Relaxed structures from a DFT study of Cl on O's site in amorphous In-Ga-Zn oxide (In:Ga:Zn = 2:3:1)

They can include metastable forms and reference structures, such as a clean host or a free molecule. Learned potentials proposed many of the starting structures, and made any amorphous part.

A periodic cell (ClGa36In24O101Zn12, charge +1), relaxed in r2SCAN:
174
Lattice="13.1329 0 0 0 13.1329 0 0 0 13.1329" pbc="T T T"
In 2.396 3.421 0.004
O 3.799 1.95 0.345
O 9.612 3.745 0.27
Ga 5.046 9.259 0.338
Ga 10.025 1.907 0.44
In 7.459 3.633 0.507
In 7.51 7.123 0.52
O 12.507 9.088 0.504
O 10.217 11.483 0.639
Ga 3.9 12.24 0.562
O 0.506 0.041 0.655
Ga 7.031 0.095 0.776
Ga 12.849 1.635 0.915
O 11.811 5.34 0.858
O 3.632 5.137 0.975
O 8.266 1.502 1.137
In 8.341 10.177 1.124
Zn 2.703 6.806 1.188
In 12.607 7.247 1.215
O 4.771 10.849 1.338
O 6.575 8.833 1.365
O 1.996 10.649 1.419
O 0.802 3.009 1.465
O 11.18 0.969 1.643
O 9.289 6.71 1.587
Ga 10.039 4.971 1.701
O 3.819 8.361 1.666
O 7.401 11.793 1.843
O 5.839 3.189 1.855
Ga 4.397 1.608 2.053
O 6.157 6.292 2.113
Ga 11.017 12.235 2.148
O 3.362 13.111 2.098
O 1.015 6.244 2.237
O 5.976 0.651 2.421
O 8.356 4.238 2.501
Zn 13.043 4.484 2.49
In 1.308 12.381 2.47
Ga 2.937 9.695 2.663
In 4.594 4.682 2.789
O 9.396 9.808 2.842
O 12.5 11.297 2.765
Zn 5.399 7.944 2.885
Zn 9.878 7.981 3.061
In 5.617 11.714 3.141
In 7.281 2.25 3.167
O 3.526 2.773 3.203
O 11.877 8.03 3.226
O 11.137 4.848 3.258
O 1.45 8.833 3.501
In 7.577 5.85 3.643
O 9.821 12.436 3.573
O 0.855 0.877 3.725
Ga 1.829 2.402 3.826
O 3.39 6.294 3.832
Ga 1.681 6.997 3.818
Ga 12.836 9.686 3.766
O 4.166 10.235 3.889
O 0.947 3.946 4.07
Ga 8.841 10.902 4.209
O 8.915 2.109 4.331
O 5.82 4.959 4.434
Zn 11.862 6.548 4.516
O 8.796 7.281 4.469
O 6.993 10.689 4.474
O 1.85 11.693 4.491
Ga 10.121 0.805 4.607
O 5.721 7.892 4.785
O 11.483 2.108 4.869
O 6.092 2.397 4.94
In 10.211 3.804 4.874
O 4.737 12.612 4.885
O 0.584 6.46 5.162
Ga 3.466 11.338 5.372
Ga 1.387 0.089 5.495
O 8.312 4.68 5.474
O 12.597 10.067 5.5
O 2.451 1.73 5.637
In 4.566 6.253 5.599
Ga 5.982 9.537 5.563
In 4.538 1.331 5.652
Ga 1.019 4.754 5.702
O 9.666 10.615 5.809
Ga 6.646 3.872 5.926
O 11.047 5.596 5.931
Zn 9.233 6.387 6.14
O 10.42 0.164 6.305
In 11.541 11.547 6.356
O 2.655 4.529 6.54
O 4.397 10.101 6.454
O 13.07 0.309 6.609
Ga 11.603 1.714 6.698
Zn 8.869 9.254 6.729
O 0.087 3.586 6.878
O 2.579 12.31 6.921
O 5.594 5.019 6.958
O 10.44 3.331 7.131
O 3.482 7.194 7.084
O 6.985 9.32 7.122
Zn 1.894 2.752 7.297
O 7.384 2.661 7.356
O 9.526 7.72 7.479
Ga 3.637 8.921 7.597
O 4.747 1.351 7.717
In 11.925 4.942 7.8
Ga 8.844 3.575 7.908
O 0.511 6.287 8.024
O 1.884 9.281 8.036
Zn 1.433 11.136 8.027
O 8.271 5.274 8.23
In 2.615 5.689 8.317
O 12.594 11.489 8.324
O 11.594 1.381 8.505
Ga 13.034 0.221 8.639
Ga 6.241 1.928 8.657
Ga 0.795 7.974 8.708
O 1.435 1.436 8.762
In 6.235 5.544 8.83
In 3.404 0.248 8.9
Ga 6.602 8.991 8.881
Ga 9.031 6.809 8.979
O 4.758 8.916 9.085
O 10.788 5.903 9.206
O 2.489 3.795 9.313
O 7.196 7.327 9.419
O 5.895 3.565 9.483
O 12.493 8.694 9.575
O 7.054 0.646 9.728
O 4.338 5.853 9.692
O 4.66 11.858 9.749
O 2.005 12.009 9.763
O 1.968 7.074 10.014
O 7.561 10.145 10.005
Ga 1.167 2.77 10.147
Ga 4.178 3.664 10.117
Zn 12.229 10.655 10.06
Cl 9.148 3.285 10.21
O 12.58 3.55 10.174
Ga 11.457 7.308 10.187
O 4.17 1.712 10.407
O 9.719 7.86 10.41
O 12.56 0.163 10.509
In 11.331 1.837 10.524
In 3.938 7.835 10.666
Ga 3.395 10.988 10.79
In 6.311 11.66 10.931
Ga 8.966 9.41 10.985
O 10.379 10.646 11.072
Ga 7.91 1.2 11.221
O 2.59 9.399 11.176
Ga 1.122 6.515 11.542
O 12.39 6.513 11.532
O 1.486 1.964 11.741
In 1.045 12.938 11.74
O 9.737 1.04 11.796
O 5.112 10.1 11.815
O 0.009 10.966 11.771
O 4.2 4.053 11.893
Zn 9.748 12.231 11.993
Ga 4.935 1.663 12.067
O 6.724 2.266 12.15
O 1.228 4.771 12.07
O 7.802 12.54 12.131
In 12.258 4.431 12.151
O 2.845 12.021 12.257
O 4.806 7.342 12.469
O 11.79 2.417 12.674
O 6.81 5.391 12.683
O 8.495 8.883 12.676
Ga 4.947 5.501 12.75
In 1.291 9.679 12.823
Zn 11.537 10.422 12.809
O 5.413 13.084 12.813
O 1.504 7.543 12.998

A periodic cell (ClGa36In24O101Zn12, charge +1), relaxed in HSE06:
174
Lattice="13.1329 0 0 0 13.1329 0 0 0 13.1329" pbc="T T T"
O 3.833 1.995 0.35
O 9.605 3.736 0.281
Ga 5.04 9.263 0.335
Ga 10.019 1.903 0.437
In 7.465 3.636 0.52
In 7.524 7.123 0.536
O 12.498 9.049 0.458
O 10.216 11.475 0.647
Ga 3.911 12.244 0.557
O 0.506 0.046 0.655
Ga 7.028 0.101 0.781
Ga 12.844 1.634 0.903
O 11.816 5.35 0.851
O 3.654 5.147 0.987
O 8.26 1.498 1.134
In 8.333 10.177 1.13
Zn 2.703 6.807 1.178
In 12.612 7.243 1.228
O 6.573 8.832 1.343
O 0.787 3.02 1.422
O 1.974 10.637 1.415
O 4.751 10.847 1.351
O 11.178 0.96 1.63
O 9.308 6.707 1.559
Ga 10.051 4.971 1.694
O 3.821 8.364 1.666
O 7.38 11.785 1.827
O 5.865 3.199 1.876
Ga 4.396 1.606 2.053
O 6.178 6.306 2.126
O 3.35 13.125 2.073
O 1.019 6.258 2.247
Ga 11.015 12.238 2.15
O 5.971 0.651 2.434
O 8.375 4.237 2.503
Zn 13.066 4.474 2.487
In 1.309 12.384 2.462
Ga 2.94 9.702 2.653
O 12.5 11.294 2.749
In 4.599 4.682 2.794
Zn 5.412 7.952 2.882
O 9.363 9.805 2.85
Zn 9.877 7.982 3.039
In 5.617 11.711 3.142
In 7.265 2.244 3.182
O 3.53 2.783 3.183
O 11.879 8.036 3.216
O 11.146 4.832 3.252
O 1.458 8.837 3.51
In 7.582 5.82 3.634
O 9.827 12.432 3.582
O 0.883 0.877 3.725
Ga 1.693 7.004 3.826
Ga 12.845 9.693 3.764
Ga 1.864 2.39 3.855
O 3.395 6.293 3.851
O 4.165 10.243 3.881
O 0.968 3.927 4.069
Ga 8.845 10.902 4.224
O 8.898 2.098 4.326
O 5.823 4.968 4.429
O 8.797 7.249 4.425
Zn 11.877 6.522 4.483
O 6.994 10.71 4.486
O 1.853 11.696 4.476
Ga 10.102 0.8 4.623
O 5.725 7.923 4.789
O 11.454 2.104 4.877
In 10.2 3.799 4.866
O 4.737 12.603 4.884
O 6.069 2.406 4.952
O 0.588 6.44 5.149
Ga 3.459 11.334 5.364
Ga 1.392 0.081 5.495
O 8.314 4.67 5.482
O 12.584 10.092 5.487
O 2.48 1.713 5.639
In 4.598 6.29 5.59
Ga 5.974 9.563 5.573
In 4.561 1.297 5.686
Ga 1.029 4.742 5.694
O 9.668 10.623 5.824
Ga 6.641 3.878 5.928
O 11.035 5.596 5.906
Zn 9.239 6.407 6.107
O 10.425 0.159 6.312
O 4.372 10.085 6.445
In 11.543 11.552 6.37
O 13.075 0.318 6.607
O 2.635 4.502 6.566
Ga 11.595 1.716 6.703
Zn 8.845 9.3 6.78
O 0.069 3.594 6.864
O 5.609 5.051 6.94
O 2.576 12.302 6.907
O 10.435 3.335 7.125
O 3.482 7.183 7.074
O 6.962 9.369 7.144
Zn 1.871 2.74 7.293
O 7.377 2.67 7.36
O 9.476 7.725 7.464
Ga 3.626 8.907 7.595
O 4.762 1.315 7.737
In 11.918 4.968 7.753
Ga 8.843 3.58 7.901
O 0.515 6.286 8.015
O 1.877 9.268 8.038
Zn 1.449 11.133 8.036
O 8.254 5.258 8.268
In 2.607 5.681 8.31
O 12.602 11.498 8.327
O 11.598 1.383 8.508
Ga 13.038 0.23 8.636
Ga 6.247 1.933 8.664
Ga 0.786 7.966 8.705
O 1.448 1.432 8.764
In 6.219 5.542 8.822
In 3.417 0.245 8.929
Ga 6.58 8.989 8.891
Ga 9.016 6.805 8.964
O 4.739 8.912 9.091
O 10.787 5.915 9.156
O 2.48 3.805 9.338
O 7.178 7.324 9.396
O 5.866 3.571 9.463
O 12.481 8.676 9.571
O 7.068 0.663 9.73
O 4.325 5.867 9.667
O 4.675 11.867 9.772
O 2.033 12.003 9.764
O 1.952 7.075 10.017
O 7.558 10.126 10.019
Ga 4.166 3.666 10.125
Zn 12.225 10.64 10.059
Ga 1.172 2.754 10.156
Cl 9.166 3.265 10.199
O 12.592 3.521 10.213
Ga 11.446 7.287 10.178
O 4.176 1.719 10.422
O 9.708 7.844 10.4
O 12.589 0.184 10.507
In 11.337 1.832 10.526
In 3.91 7.817 10.654
Ga 3.415 10.989 10.813
In 6.33 11.653 10.926
Ga 8.969 9.392 10.993
O 10.371 10.638 11.075
Ga 7.916 1.211 11.225
O 2.612 9.402 11.206
Ga 1.108 6.507 11.54
O 12.385 6.473 11.499
O 1.506 1.954 11.748
In 1.049 12.932 11.749
O 9.739 1.034 11.794
O 5.12 10.141 11.837
O 0.011 10.964 11.77
O 4.19 4.091 11.886
Zn 9.732 12.221 12.003
Ga 4.951 1.67 12.073
O 1.233 4.776 12.092
O 7.79 12.549 12.124
O 6.735 2.281 12.15
In 12.284 4.413 12.169
O 2.852 12.039 12.258
O 4.79 7.35 12.449
O 11.778 2.416 12.675
O 6.81 5.4 12.716
O 8.502 8.887 12.689
Ga 4.951 5.517 12.756
In 1.279 9.666 12.82
Zn 11.536 10.417 12.812
O 5.417 13.106 12.835
O 1.497 7.537 12.99
In 2.402 3.421 13.129

A periodic cell (Ga36In24O102Zn12), relaxed in r2SCAN:
174
Lattice="13.1329 0 0 0 13.1329 0 0 0 13.1329" pbc="T T T"
O 3.872 1.978 0.303
O 9.598 3.742 0.278
Ga 5.03 9.32 0.342
Ga 9.978 1.889 0.44
In 7.456 3.683 0.549
In 7.533 7.169 0.544
O 12.501 9.07 0.452
Ga 3.958 12.325 0.529
O 0.474 0.036 0.629
O 10.282 11.54 0.634
Ga 7.097 0.023 0.847
Ga 12.823 1.641 0.854
O 11.822 5.316 0.868
O 3.641 5.146 0.98
In 8.284 10.317 1.004
O 8.232 1.503 1.173
Zn 2.728 6.829 1.169
In 12.6 7.241 1.201
O 6.563 8.887 1.338
O 4.858 10.954 1.309
O 0.79 3.006 1.413
O 2.009 10.646 1.394
O 11.177 1.006 1.647
O 9.312 6.694 1.58
Ga 10.042 4.959 1.722
O 3.824 8.406 1.662
O 5.836 3.214 1.876
O 3.335 0.035 2.046
Ga 4.404 1.645 2.036
O 6.172 6.34 2.143
O 7.494 11.849 2.108
Ga 11.06 12.261 2.142
O 1.024 6.249 2.221
O 5.946 0.665 2.441
In 1.32 12.393 2.432
O 8.35 4.248 2.525
Zn 13.051 4.472 2.47
Ga 2.9 9.7 2.677
O 9.343 9.817 2.737
In 4.596 4.714 2.801
O 12.532 11.291 2.751
Zn 5.417 8.004 2.89
Zn 9.861 8.021 3.005
In 7.265 2.25 3.186
O 3.53 2.781 3.213
O 11.872 8.034 3.208
In 5.625 11.722 3.185
O 11.137 4.831 3.279
O 1.44 8.825 3.507
O 9.899 12.424 3.592
O 0.86 0.869 3.716
In 7.569 5.866 3.675
Ga 1.835 2.389 3.835
O 3.398 6.305 3.845
Ga 1.684 6.986 3.809
Ga 12.828 9.687 3.764
O 4.159 10.236 3.868
O 0.953 3.938 4.056
Ga 8.809 10.899 4.117
O 8.905 2.112 4.346
O 5.822 4.933 4.45
Zn 11.855 6.519 4.473
O 8.829 7.301 4.451
O 6.979 10.673 4.522
O 1.862 11.682 4.455
Ga 10.112 0.806 4.609
O 5.736 7.885 4.797
O 11.473 2.111 4.876
In 10.195 3.803 4.931
O 4.719 12.615 4.901
O 6.133 2.391 5.008
O 0.58 6.449 5.143
Ga 3.458 11.326 5.374
Ga 1.377 0.059 5.482
O 8.319 4.729 5.485
O 12.605 10.073 5.5
In 4.531 1.347 5.639
O 2.444 1.714 5.639
In 4.598 6.233 5.614
Ga 5.996 9.519 5.601
Ga 1.021 4.749 5.694
O 9.663 10.564 5.723
O 11.077 5.591 5.935
Ga 6.731 3.845 6.011
Zn 9.278 6.393 6.111
O 10.391 0.159 6.312
In 11.513 11.544 6.327
O 4.385 10.077 6.445
O 2.664 4.514 6.529
O 13.054 0.275 6.582
Ga 11.591 1.708 6.69
Zn 8.868 9.223 6.684
O 0.095 3.582 6.865
O 2.559 12.279 6.907
O 5.675 5.038 6.98
O 3.485 7.178 7.076
O 10.415 3.336 7.168
O 6.993 9.328 7.153
Zn 1.883 2.737 7.299
O 7.438 2.637 7.437
O 9.438 7.667 7.491
Ga 3.63 8.904 7.598
O 4.739 1.304 7.711
In 11.916 4.908 7.816
O 0.511 6.274 8.008
O 1.872 9.261 8.024
Zn 1.423 11.123 8.043
Ga 8.928 3.405 8.231
In 2.603 5.676 8.308
O 12.579 11.48 8.325
O 11.627 1.387 8.473
Ga 13.021 0.206 8.643
Ga 6.218 1.879 8.648
O 8.3 5.103 8.562
Ga 0.782 7.96 8.702
O 1.43 1.413 8.758
In 3.404 0.234 8.933
In 6.252 5.502 8.89
Ga 6.6 8.995 8.91
Ga 9.016 6.753 9.017
O 4.746 8.915 9.088
O 10.812 5.905 9.217
O 2.445 3.78 9.306
O 7.178 7.319 9.422
O 5.853 3.514 9.48
O 12.49 8.688 9.577
O 4.32 5.832 9.675
O 4.705 11.887 9.782
O 2.016 11.994 9.769
O 7.015 0.669 9.872
O 9.275 2.706 9.912
O 1.95 7.064 10.013
O 7.546 10.151 10.031
Ga 1.107 2.746 10.135
Ga 4.136 3.653 10.109
Zn 12.19 10.651 10.059
O 12.532 3.546 10.151
Ga 11.448 7.313 10.204
O 4.156 1.714 10.43
O 9.712 7.871 10.394
O 12.523 0.212 10.511
In 11.189 1.855 10.46
In 3.91 7.828 10.657
Ga 3.458 10.985 10.827
Ga 8.063 1.75 10.922
Ga 8.953 9.412 11.005
In 6.369 11.744 10.997
O 10.366 10.659 11.067
O 2.579 9.415 11.156
Ga 1.109 6.498 11.543
O 12.377 6.509 11.553
O 1.466 1.962 11.735
In 1.033 12.93 11.714
O 5.081 10.137 11.816
O 0.012 10.972 11.75
O 9.582 1.021 11.85
O 4.183 4.089 11.875
Ga 5.05 1.718 12.033
Zn 9.665 12.241 11.987
O 6.8 2.438 12.078
In 12.24 4.409 12.142
O 1.211 4.754 12.058
O 2.881 12.079 12.245
O 4.755 7.35 12.463
O 7.808 11.933 12.524
O 11.732 2.399 12.623
O 6.804 5.438 12.712
Ga 4.944 5.522 12.744
O 8.547 8.847 12.699
O 5.529 0.022 12.787
In 1.285 9.672 12.802
Zn 11.54 10.453 12.808
O 1.512 7.538 12.985
In 2.408 3.404 13.105

A periodic cell (Ga36In24O102Zn12), relaxed in HSE06:
174
Lattice="13.1329 0 0 0 13.1329 0 0 0 13.1329" pbc="T T T"
O 3.908 2.021 0.303
O 9.592 3.732 0.291
Ga 5.023 9.323 0.347
Ga 9.97 1.884 0.44
O 12.497 9.035 0.411
Ga 3.964 12.326 0.522
O 0.473 0.043 0.629
In 7.461 3.686 0.56
In 7.545 7.171 0.557
O 10.281 11.525 0.642
Ga 7.093 0.025 0.848
Ga 12.813 1.64 0.845
O 11.826 5.331 0.86
O 3.662 5.157 0.992
In 8.279 10.317 1.012
O 8.225 1.497 1.171
Zn 2.726 6.829 1.16
In 12.605 7.24 1.217
O 6.562 8.887 1.321
O 4.834 10.952 1.322
O 0.771 3.018 1.369
O 1.987 10.635 1.39
O 11.171 0.994 1.634
O 9.329 6.694 1.553
Ga 10.052 4.961 1.713
O 3.825 8.409 1.663
O 5.86 3.224 1.895
O 3.32 0.053 2.014
Ga 4.402 1.645 2.032
O 7.469 11.842 2.091
Ga 11.051 12.259 2.147
O 1.027 6.263 2.231
O 6.193 6.354 2.154
O 5.937 0.667 2.45
In 1.32 12.398 2.422
O 8.368 4.248 2.523
Zn 13.071 4.462 2.468
Ga 2.901 9.707 2.667
O 9.314 9.817 2.749
O 12.528 11.292 2.74
In 4.598 4.712 2.807
Zn 5.431 8.01 2.889
Zn 9.859 8.023 2.986
In 7.246 2.242 3.197
O 3.529 2.795 3.185
O 11.874 8.043 3.202
In 5.626 11.72 3.186
O 11.144 4.816 3.269
O 1.446 8.829 3.514
O 9.893 12.421 3.6
O 0.888 0.87 3.717
In 7.575 5.835 3.663
Ga 1.696 6.992 3.816
Ga 12.838 9.696 3.762
Ga 1.87 2.379 3.863
O 3.404 6.304 3.864
O 4.158 10.243 3.859
O 0.971 3.919 4.055
Ga 8.816 10.895 4.141
O 8.883 2.102 4.344
O 5.823 4.944 4.445
Zn 11.867 6.504 4.449
O 8.829 7.266 4.409
O 1.863 11.683 4.431
O 6.983 10.695 4.537
Ga 10.086 0.8 4.625
O 5.74 7.918 4.803
O 11.438 2.107 4.882
In 10.183 3.799 4.919
O 4.718 12.604 4.897
O 6.107 2.401 5.019
O 0.583 6.431 5.13
Ga 3.449 11.32 5.362
Ga 1.382 0.051 5.478
O 8.32 4.716 5.482
O 12.592 10.097 5.488
O 2.475 1.7 5.64
In 4.633 6.268 5.605
Ga 5.992 9.546 5.612
In 4.555 1.308 5.68
Ga 1.03 4.738 5.684
O 9.666 10.572 5.749
O 11.062 5.592 5.909
Ga 6.732 3.848 6.015
Zn 9.276 6.41 6.081
O 10.395 0.154 6.318
In 11.517 11.55 6.342
O 4.365 10.064 6.435
O 13.059 0.285 6.578
O 2.645 4.49 6.551
Ga 11.582 1.711 6.693
Zn 8.849 9.266 6.74
O 0.081 3.591 6.854
O 2.549 12.265 6.879
O 5.699 5.07 6.964
O 3.489 7.166 7.066
O 10.412 3.343 7.166
O 6.973 9.376 7.176
Zn 1.866 2.728 7.294
O 7.435 2.647 7.448
O 9.393 7.667 7.478
Ga 3.622 8.891 7.594
O 4.754 1.268 7.736
In 11.909 4.936 7.765
O 0.517 6.277 7.999
O 1.869 9.251 8.025
Zn 1.439 11.121 8.042
Ga 8.932 3.408 8.238
In 2.598 5.669 8.298
O 12.588 11.492 8.328
O 11.633 1.391 8.474
Ga 13.027 0.216 8.64
O 8.29 5.091 8.605
Ga 6.225 1.883 8.66
Ga 0.777 7.954 8.702
O 1.444 1.411 8.759
In 6.242 5.499 8.881
Ga 6.581 8.992 8.921
In 3.421 0.244 8.98
Ga 9.003 6.75 9.005
O 4.729 8.907 9.092
O 10.814 5.92 9.164
O 2.439 3.788 9.325
O 7.162 7.314 9.399
O 5.827 3.521 9.461
O 12.48 8.672 9.571
O 4.31 5.84 9.65
O 4.716 11.893 9.809
O 2.041 11.993 9.763
O 7.021 0.683 9.882
O 9.288 2.689 9.909
O 1.939 7.061 10.015
O 7.54 10.132 10.047
Ga 1.112 2.735 10.142
Ga 4.126 3.665 10.117
Zn 12.188 10.638 10.055
O 12.545 3.522 10.189
Ga 11.44 7.294 10.193
O 4.166 1.726 10.445
O 9.704 7.853 10.389
O 12.549 0.234 10.508
In 11.199 1.857 10.46
In 3.888 7.813 10.648
Ga 3.465 10.985 10.842
Ga 8.078 1.751 10.929
Ga 8.956 9.396 11.012
In 6.375 11.726 11.005
O 10.361 10.648 11.067
O 2.593 9.415 11.177
Ga 1.099 6.491 11.541
O 12.375 6.471 11.517
O 1.488 1.952 11.735
O 0.015 10.97 11.75
In 1.032 12.926 11.723
O 5.08 10.162 11.838
O 9.59 1.014 11.85
O 4.172 4.126 11.87
Ga 5.072 1.723 12.037
Zn 9.658 12.23 11.998
O 6.814 2.452 12.077
O 1.22 4.757 12.077
In 12.268 4.394 12.162
O 2.881 12.091 12.243
O 4.74 7.354 12.444
O 7.801 11.935 12.522
O 11.721 2.401 12.626
O 6.804 5.447 12.744
O 8.548 8.852 12.71
O 5.532 0.032 12.8
Ga 4.948 5.536 12.753
In 1.276 9.661 12.797
Zn 11.539 10.441 12.809
O 1.507 7.532 12.976
In 2.414 3.398 13.096

A periodic cell (ClGa36In24O101Zn12, charge -1), relaxed in r2SCAN:
174
Lattice="13.1329 0 0 0 13.1329 0 0 0 13.1329" pbc="T T T"
O 3.927 2.039 0.219
Ga 5.043 9.287 0.289
Ga 9.992 1.79 0.464
In 7.498 3.639 0.509
In 7.569 7.122 0.51
O 12.507 9.076 0.483
Ga 3.981 12.284 0.504
O 0.498 0.023 0.601
O 9.648 3.58 0.572
O 10.284 11.558 0.602
Ga 12.856 1.633 0.843
Ga 7.1 13.104 0.824
O 11.815 5.293 0.926
O 3.615 5.137 0.99
In 8.289 10.284 0.96
O 8.235 1.415 1.133
Zn 2.706 6.82 1.209
In 12.566 7.226 1.183
O 6.582 8.852 1.279
O 4.863 10.916 1.301
O 2.018 10.629 1.367
O 0.878 2.923 1.503
O 11.221 0.949 1.641
O 9.291 6.658 1.643
O 3.825 8.395 1.647
O 5.834 3.189 1.831
Ga 10.021 4.921 1.828
O 3.324 0.052 1.97
Ga 4.415 1.652 1.96
O 6.158 6.336 2.135
O 7.485 11.798 2.09
Ga 11.071 12.22 2.133
O 1.003 6.258 2.22
O 5.939 0.645 2.41
Zn 13.046 4.48 2.43
In 1.321 12.37 2.406
O 8.267 4.251 2.571
Ga 2.902 9.686 2.658
O 9.339 9.788 2.701
O 12.535 11.252 2.736
In 4.603 4.694 2.781
Zn 5.42 7.998 2.853
Zn 9.848 8.001 3.049
In 7.247 2.257 3.169
O 3.529 2.74 3.191
O 11.857 7.998 3.231
In 5.611 11.724 3.178
O 11.12 4.793 3.347
O 1.437 8.82 3.501
O 9.9 12.387 3.576
O 0.797 0.854 3.666
Ga 1.766 2.389 3.666
In 7.539 5.887 3.693
O 3.374 6.294 3.826
Ga 1.662 6.979 3.815
Ga 12.816 9.65 3.755
O 4.131 10.257 3.862
O 0.92 3.934 4.028
Ga 8.788 10.873 4.075
O 8.89 2.065 4.319
O 5.797 4.918 4.439
O 1.839 11.714 4.442
Zn 11.827 6.453 4.495
O 8.812 7.302 4.507
O 6.962 10.666 4.507
Ga 10.081 0.755 4.611
O 5.715 7.889 4.764
O 4.694 12.636 4.884
O 11.419 2.059 4.968
O 6.118 2.383 4.991
In 10.164 3.749 4.986
O 0.559 6.426 5.142
Ga 3.43 11.354 5.368
Ga 1.309 0.09 5.455
O 8.301 4.689 5.464
O 12.611 10.057 5.49
In 4.457 1.394 5.561
O 2.375 1.716 5.586
In 4.586 6.215 5.591
Ga 5.965 9.518 5.584
Ga 1.026 4.724 5.675
O 9.652 10.493 5.669
Ga 6.737 3.811 6.029
O 11.053 5.508 5.968
Zn 9.248 6.299 6.153
O 10.304 0.077 6.32
In 11.476 11.485 6.332
O 4.368 10.098 6.431
O 2.688 4.5 6.485
O 12.991 0.268 6.589
Zn 8.824 9.133 6.58
Ga 11.426 1.625 6.783
O 0.114 3.582 6.867
O 2.514 12.282 6.897
O 5.702 5.051 6.961
O 3.487 7.186 7.035
O 6.963 9.309 7.13
Zn 1.873 2.709 7.271
O 10.349 3.246 7.315
O 7.398 2.603 7.431
O 9.303 7.611 7.473
Ga 3.658 8.901 7.59
O 4.655 1.33 7.658
In 11.926 4.841 7.841
O 0.555 6.259 7.986
O 1.905 9.237 8.037
Zn 1.417 11.082 8.024
In 2.619 5.664 8.262
O 12.578 11.442 8.3
Ga 8.855 3.246 8.463
Ga 13.022 0.162 8.619
O 11.497 1.216 8.554
Ga 6.144 1.853 8.611
O 8.343 5.04 8.556
Ga 0.813 7.928 8.71
O 1.385 1.408 8.751
In 3.374 0.214 8.895
In 6.291 5.484 8.872
Ga 6.632 8.954 8.898
Ga 9.057 6.706 9.05
O 10.922 6.075 9.063
O 4.769 8.897 9.081
O 2.428 3.771 9.276
O 5.817 3.508 9.448
O 7.201 7.287 9.459
O 4.337 5.847 9.595
O 12.565 8.734 9.577
O 4.706 11.886 9.73
O 2.023 11.959 9.748
O 6.966 0.672 9.858
O 1.949 7.008 10.038
O 7.551 10.16 9.997
Ga 1.083 2.777 10.128
O 12.474 3.51 10.08
Ga 4.114 3.653 10.096
Zn 12.213 10.672 10.066
Ga 11.477 7.392 10.193
O 9.765 8.01 10.252
O 4.161 1.716 10.41
O 12.581 0.107 10.509
In 11.318 1.756 10.554
Ga 8.11 1.964 10.639
In 3.909 7.771 10.622
Ga 3.506 10.949 10.799
In 6.397 11.784 10.926
Ga 8.968 9.456 10.979
O 10.378 10.713 11.063
O 2.624 9.385 11.158
Cl 9.561 5.076 11.423
Ga 1.09 6.424 11.556
O 12.374 6.607 11.574
O 9.603 1.112 11.711
O 1.458 1.936 11.698
In 1.091 12.891 11.705
O 4.02 4.244 11.808
O 5.118 10.177 11.796
O 0.043 10.937 11.763
Ga 5.126 1.675 11.976
O 6.858 2.443 11.993
Zn 9.651 12.302 11.953
In 11.944 4.512 12.067
O 1.027 4.673 12.051
O 2.929 12.061 12.205
O 4.776 7.375 12.445
O 7.825 11.906 12.493
O 11.766 2.399 12.634
O 6.749 5.397 12.745
O 8.597 8.813 12.662
O 5.546 0 12.768
Ga 4.908 5.538 12.768
In 1.297 9.615 12.784
Zn 11.551 10.453 12.798
In 2.372 3.401 13.048
O 1.525 7.491 12.977
